Relaxed structures: I41/amd ZrSiO4(100) on R-3m CuRhO2(10-14)

1 cell of ZrSiO4(100) on 2 of CuRhO2(10-14), with [001] along [1-210]; the film is strained by +2.6% and +1.5% in the plane and −1.0% along its normal. The learned potential PET-MAD placed the film on the substrate, for up to three pairs of terminations. DFT then relaxed up to 6 Å on each side of the interface, with the rest of the substrate held and the rest of the film rigid, and the same atoms of each slab alone.

The interface (20 Cu, 88 O, 20 Rh, 12 Si and 12 Zr atoms), relaxed in r2SCAN+rVV10:
152
Lattice="6.1438 0 0 0 6.7063 0 0 0 56" pbc="T T F"
O 3.069 3.309 7.172
O 6.141 3.309 7.172
Rh 1.532 3.411 8.264
Rh 4.604 3.411 8.264
Cu 1.534 1.103 8.857
Cu 4.606 1.103 8.857
O 1.535 6.052 9.29
O 4.607 6.052 9.29
O 3.069 3.777 9.6
O 6.141 3.777 9.6
Rh 3.071 5.554 10.47
Rh 6.143 5.554 10.47
Cu 3.068 2.244 10.606
Cu 6.14 2.244 10.606
O -0.001 0.627 11.496
O 3.071 0.627 11.496
O 1.536 5.114 11.792
O 4.607 5.114 11.792
Rh 1.536 0.21 12.757
Rh 4.608 0.21 12.757
Cu 1.536 3.563 12.757
Cu 4.608 3.563 12.757
O 1.536 2.011 13.724
O 4.608 2.011 13.724
O 0 6.521 14.047
O 3.072 6.521 14.047
Rh 0 1.617 15.014
Rh 3.072 1.617 15.014
Cu 0 4.97 15.014
Cu 3.072 4.97 15.014
O 0 3.418 15.981
O 3.072 3.418 15.981
O 1.536 1.222 16.305
O 4.608 1.222 16.305
Rh 1.536 3.024 17.272
Rh 4.608 3.024 17.272
Cu 1.536 6.377 17.272
Cu 4.608 6.377 17.272
O 1.536 4.825 18.239
O 4.608 4.825 18.239
O 0 2.629 18.563
O 3.072 2.629 18.563
Cu 0 1.078 19.53
Cu 3.072 1.078 19.53
Rh 0 4.431 19.53
Rh 3.072 4.431 19.53
O 0 6.233 20.497
O 3.072 6.233 20.497
O 1.536 4.036 20.821
O 4.608 4.036 20.821
Cu 1.536 2.485 21.788
Cu 4.608 2.485 21.788
Rh 1.536 5.838 21.788
Rh 4.608 5.838 21.788
O 1.536 0.933 22.755
O 4.608 0.933 22.755
O 0 5.444 23.078
O 3.072 5.444 23.078
Rh 3.072 0.534 24.04
Rh -0.001 0.552 24.038
Cu 3.087 3.877 24.032
Cu 6.131 3.912 24.069
O 3.076 2.324 25.002
O 6.132 2.359 25.012
O 4.621 0.116 25.304
O 1.524 0.152 25.314
Cu 4.632 5.242 26.211
Cu 1.44 5.283 26.233
Rh 1.537 1.941 26.316
Rh 4.591 1.891 26.313
O 4.568 3.688 27.161
O 1.433 3.753 27.202
O 3.065 1.339 27.493
O 0.019 1.608 27.598
Cu 2.967 6.262 28.004
Rh 3.001 3.877 28.44
Cu 0.109 0.037 28.534
Rh 6.014 3.533 28.535
O 5.658 5.256 29.342
O 4.389 3.197 29.611
O 1.516 3.797 29.849
O 1.625 0.928 30.244
Si 2.079 4.253 31.315
Zr 5.022 4.382 31.309
O 3.132 5.52 31.254
Si 0.478 1.02 31.405
O 5.405 6.606 31.413
Zr 3.501 1.038 31.471
O 5.608 2.289 31.515
O 3.129 3.087 31.755
O 0.843 4.478 32.349
O 1.569 0.937 32.642
O 4.673 4.461 33.443
O 3.947 0.987 33.468
O 0.002 2.281 34.626
O 2.427 3.171 34.596
Zr 0.45 4.408 34.594
Si 3.522 4.397 34.611
O 2.413 5.605 34.607
Zr 2.003 1.039 34.658
Si 5.084 1.038 34.65
O 0.018 6.52 34.669
O 3.955 1.042 35.838
O 4.61 4.393 35.839
O 1.538 1.04 36.696
O 0.883 4.395 36.696
Si 0.428 1.041 37.903
Zr 3.508 1.041 37.903
O 5.489 2.266 37.903
O 3.077 3.168 37.902
Si 1.993 4.394 37.903
Zr 5.057 4.394 37.903
O 3.077 5.62 37.904
O 5.486 6.523 37.903
O 1.538 1.04 39.109
O 0.883 4.395 39.109
O 3.955 1.042 39.967
O 4.61 4.394 39.967
Zr 1.985 1.041 41.174
Si 5.065 1.041 41.174
O 0.005 2.267 41.174
O 2.413 3.17 41.174
Zr 0.436 4.394 41.174
Si 3.5 4.394 41.173
O 2.417 5.619 41.174
O 0.005 6.522 41.173
O 3.955 1.042 42.38
O 4.61 4.393 42.38
O 1.538 1.04 43.238
O 0.883 4.395 43.238
Si 0.438 1.04 44.446
Zr 3.527 1.041 44.442
O 5.505 2.271 44.439
O 3.06 3.163 44.44
Si 1.983 4.393 44.447
Zr 5.039 4.394 44.442
O 3.059 5.626 44.44
O 5.504 6.515 44.439
O 1.566 1.041 45.651
O 0.853 4.392 45.651
O 4.022 1.04 46.477
O 4.544 4.392 46.478
Zr 2.088 1.039 47.666
Zr 0.329 4.392 47.667
Si 5.043 1.039 47.816
O 0.037 2.246 47.836
O 2.381 3.185 47.835
Si 3.52 4.391 47.816
O 2.382 5.597 47.834
O 0.04 6.54 47.835
O 3.803 1.038 48.853
O 4.758 4.393 48.855

The strained slab of I41/amd ZrSiO4(100) alone (48 O, 12 Si and 12 Zr atoms), relaxed in r2SCAN+rVV10:
72
Lattice="6.1438 0 0 0 6.7063 0 0 0 32" pbc="T T F"
O 1.696 1.035 6.689
O 0.735 4.388 6.689
Si 0.454 1.035 7.729
O 5.457 2.238 7.71
O 3.118 3.185 7.71
Si 1.978 4.388 7.729
O 3.118 5.592 7.709
O 5.458 6.538 7.709
Zr 3.413 1.035 7.867
Zr 5.162 4.388 7.868
O 1.474 1.035 9.062
O 0.957 4.388 9.062
O 3.929 1.035 9.887
O 4.645 4.389 9.888
Zr 1.974 1.036 11.098
Si 5.061 1.036 11.091
O 6.136 2.269 11.096
O 2.439 3.156 11.096
Zr 0.457 4.389 11.098
Si 3.514 4.389 11.091
O 2.439 5.622 11.097
O 6.136 6.509 11.097
O 3.96 1.037 12.3
O 4.615 4.388 12.3
O 1.543 1.036 13.158
O 0.888 4.39 13.158
Si 0.433 1.036 14.364
Zr 3.513 1.036 14.364
O 5.494 2.261 14.365
O 3.082 3.163 14.364
Si 1.998 4.389 14.364
Zr 5.062 4.389 14.364
O 3.082 5.615 14.365
O 5.491 6.518 14.364
O 1.543 1.035 15.571
O 0.888 4.39 15.571
O 3.96 1.037 16.429
O 4.615 4.389 16.428
Zr 1.99 1.036 17.635
Si 5.07 1.036 17.635
O 0.01 2.262 17.636
O 2.419 3.165 17.635
Zr 0.442 4.389 17.635
Si 3.505 4.389 17.635
O 2.422 5.614 17.636
O 0.01 6.517 17.635
O 3.96 1.037 18.841
O 4.615 4.388 18.842
O 1.543 1.036 19.699
O 0.888 4.39 19.7
Si 0.443 1.035 20.908
Zr 3.532 1.036 20.904
O 5.51 2.266 20.901
O 3.065 3.158 20.901
Si 1.988 4.388 20.909
Zr 5.044 4.389 20.903
O 3.064 5.621 20.902
O 5.509 6.51 20.9
O 1.571 1.036 22.112
O 0.858 4.387 22.113
O 4.027 1.035 22.938
O 4.549 4.387 22.939
Zr 2.093 1.034 24.128
Zr 0.334 4.387 24.129
Si 5.048 1.034 24.278
O 0.042 2.241 24.297
O 2.386 3.18 24.296
Si 3.525 4.386 24.277
O 2.387 5.592 24.295
O 0.045 6.535 24.296
O 3.808 1.033 25.315
O 4.763 4.388 25.317
